Relaxed surfaces of Co2MnAs (Fm-3m)

Miller indices refer to the conventional cell with roughly a = 5.8 Å. A slab's termination, or an adsorbate's site, needn't be the most stable one. Unless it was free, the lattice is the bulk crystal's, which may come from another functional.

A (110) slab (6 As, 12 Co and 6 Mn atoms, net moment 36.1 μB), relaxed in r2SCAN:
24
Lattice="4.0561 0 0 0 5.7362 0 0 0 24.4203" pbc="T T F"
Mn 0 0 7.046
As 0 2.868 7.134
Co 2.028 1.497 7.243
Co 2.028 4.24 7.243
As 2.028 0 9.117
Co 0 1.43 9.188
Mn 2.028 2.868 9.224
Co 0 4.306 9.188
Mn 0 0 11.189
Co 2.028 1.425 11.216
As 0 2.868 11.198
Co 2.028 4.311 11.216
As 2.028 0 13.222
Co 0 1.443 13.204
Mn 2.028 2.868 13.231
Co 0 4.293 13.204
Mn 0 0 15.196
Co 2.028 1.438 15.233
Co 2.028 4.298 15.233
As 0 2.868 15.303
Co 0 1.372 17.178
Co 0 4.365 17.178
As 2.028 0 17.286
Mn 2.028 2.868 17.374

A (100) slab (8 As, 16 Co and 8 Mn atoms, net moment 51.4 μB), relaxed in r2SCAN:
32
Lattice="4.0561 0 0 0 8.1123 0 0 0 25.7525" pbc="T T F"
As 0 4.075 6.242
Co 2.028 4.064 7.268
Mn 2.028 1.979 8.489
Mn 2.028 6.143 8.494
Co 0 4.06 8.581
As 0 0.004 8.678
Co 0 2.05 10.02
Co 2.028 4.059 9.977
Co 0 6.07 10.022
Co 2.028 0.006 10.071
As 2.028 2.04 11.441
Mn 0 4.061 11.414
Mn 0 0.001 11.458
As 2.028 6.076 11.452
Co 0 2.033 12.871
Co 2.028 4.059 12.873
Co 0 6.081 12.88
Co 2.028 8.107 12.882
Mn 2.028 2.027 14.295
As 0 4.065 14.301
Mn 2.028 6.079 14.338
As 0 8.101 14.311
Co 0 2.022 15.681
Co 2.028 4.07 15.73
Co 2.028 8.091 15.733
Co 0 6.082 15.775
As 2.028 2.024 17.074
Co 2.028 6.08 17.171
Mn 0 0.049 17.264
Mn 0 3.997 17.258
Co 0 6.077 18.484
As 2.028 6.066 19.511

A (331) slab (16 As, 32 Co and 16 Mn atoms, net moment 97.5 μB), relaxed in r2SCAN:
64
Lattice="8.1123 0 0 2.0281 8.8401 0 0 0 24.8078" pbc="T T F"
As 4.057 2.717 7.269
Co 2.095 1.351 7.548
Co 6.02 1.354 7.554
Mn 6.085 8.744 7.795
Mn 2.028 8.78 7.79
Co 4.05 7.374 8.242
Co 8.117 7.4 8.273
As 2.019 6.043 8.45
As 6.092 6.052 8.467
Co 4.057 4.684 8.798
Co 8.111 4.754 8.867
Mn 2.011 3.304 9.016
Mn 6.1 3.303 9.028
Co 8.112 1.878 9.374
Co 4.055 1.848 9.522
As 2.021 0.463 9.763
As 6.091 0.467 9.769
Co 2.036 7.9 10.139
Co 6.077 7.903 10.156
Mn 4.058 6.495 10.465
Mn 8.111 6.524 10.502
Co 2.03 5.116 10.768
Co 6.083 5.112 10.786
As 8.11 3.699 11.039
As 4.059 3.723 11.077
Co 2.031 2.34 11.394
Co 6.081 2.344 11.407
Mn 8.113 0.96 11.716
Mn 4.056 0.941 11.774
Co 4.052 8.392 12.065
Co 8.117 8.417 12.074
As 2.028 6.981 12.399
As 6.084 6.977 12.409
Co 8.108 5.541 12.734
Co 4.06 5.566 12.743
Mn 2.029 4.177 13.034
Mn 6.083 4.158 13.092
Co 4.053 2.778 13.414
Co 8.115 2.774 13.4
As 2.026 1.395 13.73
As 6.086 1.419 13.769
Co 0.002 0.006 14.022
Co 4.054 0.002 14.039
Mn 8.113 7.434 14.306
Mn 4.055 7.463 14.343
Co 2.035 6.055 14.652
Co 6.076 6.059 14.668
As 4.064 4.655 15.045
As 8.106 4.651 15.039
Co 2.029 3.27 15.286
Co 6.084 3.24 15.434
Mn 4.073 1.814 15.792
Mn 8.096 1.815 15.78
Co 6.085 0.364 15.941
Co 2.027 0.434 16.009
As 2.02 7.906 16.341
As 6.093 7.916 16.358
Co 8.107 6.559 16.535
Co 4.063 6.584 16.566
Mn 2.028 5.214 17.013
Mn 6.084 5.178 17.018
Co 3.989 3.767 17.26
Co 8.177 3.764 17.253
As 2.027 2.401 17.539

A (111) slab (8 As, 16 Co and 8 Mn atoms, net moment 48 μB), relaxed in r2SCAN:
32
Lattice="4.0561 0 0 0 7.0254 0 0 0 27.5273" pbc="T T F"
As 0 2.278 7.302
Co 0 4.598 8.025
Co 2.028 1.251 8.053
Mn 0 7.018 8.735
Mn 2.028 3.546 8.814
Co 2.028 5.871 9.592
Co 0 2.338 9.726
As 2.028 1.156 10.445
As 0 4.704 10.432
Co 0 0.003 11.28
Co 2.028 3.509 11.309
Mn 0 2.343 12.142
Mn 2.028 5.854 12.092
Co 2.028 1.168 12.932
Co 0 4.688 12.936
As 2.028 3.521 13.771
As 0 7.017 13.756
Co 0 2.345 14.595
Co 2.028 5.85 14.592
Mn 2.028 1.17 15.386
Mn 0 4.684 15.436
Co 0 0.003 16.218
Co 2.028 3.51 16.248
As 0 2.357 17.082
As 2.028 5.834 17.095
Co 2.028 1.175 17.801
Co 0 4.667 17.935
Mn 0 6.992 18.713
Mn 2.028 3.52 18.792
Co 0 2.261 19.474
Co 2.028 5.94 19.503
As 2.028 1.235 20.226
